Relaxed surfaces of LiSbAg (F-43m)

Miller indices refer to the conventional cell with roughly a = 6.4 Å. A slab's termination, or an adsorbate's site, needn't be the most stable one. Unless it was free, the lattice is the bulk crystal's, which may come from another functional.

A (331) slab (20 Ag, 20 Li and 20 Sb atoms), relaxed in r2SCAN with the first 26 atoms held:
60
Lattice="4.5099 0 0 0 19.6581 0 0 0 29.0319" pbc="T T F"
Sb 0 4.139 11.59
Sb 2.255 13.968 11.59
Ag 2.255 2.587 11.955
Ag 0 12.416 11.955
Li 0 1.035 12.321
Li 2.255 10.864 12.321
Sb 2.255 7.76 13.053
Sb 0 17.589 13.053
Ag 0 6.208 13.419
Ag 2.255 16.037 13.419
Li 2.255 4.656 13.784
Li 0 14.485 13.784
Sb 2.255 1.552 14.516
Sb 0 11.381 14.516
Ag 0 0 14.882
Ag 2.255 9.829 14.882
Li 0 8.277 15.248
Li 2.255 18.106 15.248
Sb 0 5.173 15.979
Sb 2.255 15.002 15.979
Ag 2.255 3.621 16.345
Ag 0 13.45 16.345
Li 0 2.069 16.711
Li 2.255 11.898 16.711
Sb 2.255 8.794 17.442
Sb 0 18.623 17.442
Sb 0 3.015 7.294
Ag 2.255 1.707 7.679
Li 0 0.066 8.075
Sb 0 16.471 8.361
Li 2.255 11.662 8.838
Ag 0 5.159 8.962
Sb 2.255 6.654 9.003
Ag 2.255 15.112 9.033
Ag 0 13.433 9.322
Li 2.255 3.684 9.499
Sb 0 10.522 9.948
Sb 2.255 0.482 10.092
Ag 2.255 8.975 10.351
Ag 0 18.469 10.393
Li 0 7.324 10.879
Li 2.255 17.246 10.874
Li 0 15.593 11.077
Li 2.255 5.871 17.706
Ag 0 7.221 17.827
Ag 2.255 17.074 17.836
Li 0 15.709 17.942
Li 0 4.331 18.84
Li 2.255 13.985 18.876
Sb 0 12.341 18.992
Ag 0 1.18 19.122
Sb 2.255 2.713 19.103
Li 0 9.44 19.276
Ag 2.255 10.806 19.485
Li 2.255 19.177 19.491
Ag 0 14.747 20.435
Ag 2.255 5.048 20.544
Sb 2.255 16.342 20.482
Sb 0 6.938 20.612
Sb 2.255 8.693 21.446

A (331) slab (10 Ag, 10 Li and 10 Sb atoms), relaxed in r2SCAN with the first 12 atoms held:
30
Lattice="4.5099 0 0 2.2549 9.829 0 0 0 28.3004" pbc="T T F"
Sb 4.51 4.139 11.59
Ag 2.255 2.587 11.955
Li 4.51 1.035 12.321
Sb 2.255 7.76 13.053
Ag 4.51 6.208 13.419
Li 2.255 4.656 13.784
Sb 2.255 1.552 14.516
Ag 0 0 14.882
Li 4.51 8.277 15.248
Sb 4.51 5.173 15.979
Ag 2.255 3.621 16.345
Li 4.51 2.069 16.711
Sb 4.505 3.031 7.272
Ag 2.25 1.746 7.732
Li 4.507 0.092 8.13
Sb 2.253 6.731 8.776
Ag 4.509 5.199 8.893
Li 2.254 3.789 9.508
Sb 2.254 0.499 10.127
Ag 2.254 8.774 10.532
Li 4.509 7.157 10.845
Sb 2.257 8.797 17.452
Li 2.257 5.866 17.943
Ag 4.512 7.235 17.854
Li 4.512 4.204 18.844
Ag 4.511 1.133 19.122
Sb 2.256 2.588 19.068
Li 4.511 9.337 19.499
Ag 2.256 4.971 20.494
Sb 4.511 6.525 20.509

A (210) slab (20 Ag, 20 Li and 20 Sb atoms), relaxed in r2SCAN with the first 28 atoms held:
60
Lattice="6.3779 0 0 0 14.2615 0 0 0 28.6615" pbc="T T F"
Li 0 1.426 11.478
Sb 3.189 1.426 11.478
Sb 0 8.557 11.478
Li 3.189 8.557 11.478
Ag 1.594 6.418 12.192
Ag 4.783 13.548 12.192
Sb 0 4.278 12.905
Li 3.189 4.278 12.905
Li 0 11.409 12.905
Sb 3.189 11.409 12.905
Ag 1.594 2.139 13.618
Ag 4.783 9.27 13.618
Sb 0 0 14.331
Li 3.189 0 14.331
Li 0 7.131 14.331
Sb 3.189 7.131 14.331
Ag 4.783 4.992 15.044
Ag 1.594 12.122 15.044
Li 0 2.852 15.757
Sb 3.189 2.852 15.757
Sb 0 9.983 15.757
Li 3.189 9.983 15.757
Ag 4.783 0.713 16.47
Ag 1.594 7.844 16.47
Sb 0 5.705 17.183
Li 3.189 5.705 17.183
Li 0 12.835 17.183
Sb 3.189 12.835 17.183
Sb 0.752 7.945 7.615
Ag 1.291 5.33 8.121
Sb 0.001 2.971 8.404
Sb 2.879 9.547 8.567
Li 5.874 10.321 8.611
Li 2.823 3.171 8.943
Li 4.81 0.766 9.122
Ag 4.903 7.834 9.243
Ag 1.432 0.823 9.386
Ag 3.726 12.056 9.895
Sb 6.342 12.794 9.85
Sb 3.242 5.776 10.096
Li 6.307 5.699 10.289
Ag 4.839 3.529 10.68
Ag 1.523 10.704 10.714
Li 1.607 13.471 11.978
Li 4.795 7.921 16.684
Ag 4.712 10.688 17.948
Ag 1.65 3.602 17.981
Li 3.118 1.432 18.372
Sb 0.053 1.355 18.566
Sb 3.154 8.598 18.811
Ag 0.537 9.336 18.767
Ag 4.621 6.308 19.276
Ag 1.714 13.558 19.419
Li 1.621 6.365 19.54
Li 6.012 3.96 19.718
Li 2.685 11.071 20.051
Sb 6.068 11.845 20.095
Sb 3.19 4.16 20.257
Ag 4.48 1.801 20.54
Sb 3.941 13.447 21.046

A (111) slab (4 Ag, 4 Li and 4 Sb atoms), relaxed in r2SCAN with the first 6 atoms held:
12
Lattice="4.5099 0 0 -2.2549 3.9057 0 0 0 27.288" pbc="T T F"
Sb 2.255 1.302 10.882
Ag 0 0 11.803
Li 0 2.604 12.723
Sb 0 0 14.565
Ag 0 2.604 15.485
Li 2.255 1.302 16.406
Sb 0 2.604 7.477
Ag 2.255 1.302 8.105
Li 0 0 9.096
Sb 0 2.604 18.38
Ag 2.255 1.302 19.043
Li 0 0 19.547

A (110) slab (7 Ag, 7 Li and 7 Sb atoms), relaxed in r2SCAN:
21
Lattice="4.5099 0 0 0 6.3779 0 0 0 27.9296" pbc="T T F"
Sb 0 3.216 7.117
Ag 2.255 1.799 7.41
Li 0 0.138 7.459
Ag 0 4.701 9.419
Sb 2.255 6.334 9.441
Li 2.255 3.227 9.626
Ag 2.255 1.523 11.721
Sb 0 3.128 11.721
Li 0 6.321 11.675
Li 2.255 3.131 13.965
Ag 0 4.726 13.965
Sb 2.255 6.319 13.965
Ag 2.255 1.523 16.208
Sb 0 3.128 16.209
Li 0 6.321 16.255
Li 2.255 3.227 18.304
Ag 0 4.701 18.51
Sb 2.255 6.334 18.489
Li 0 0.138 20.471
Ag 2.255 1.799 20.519
Sb 0 3.216 20.813
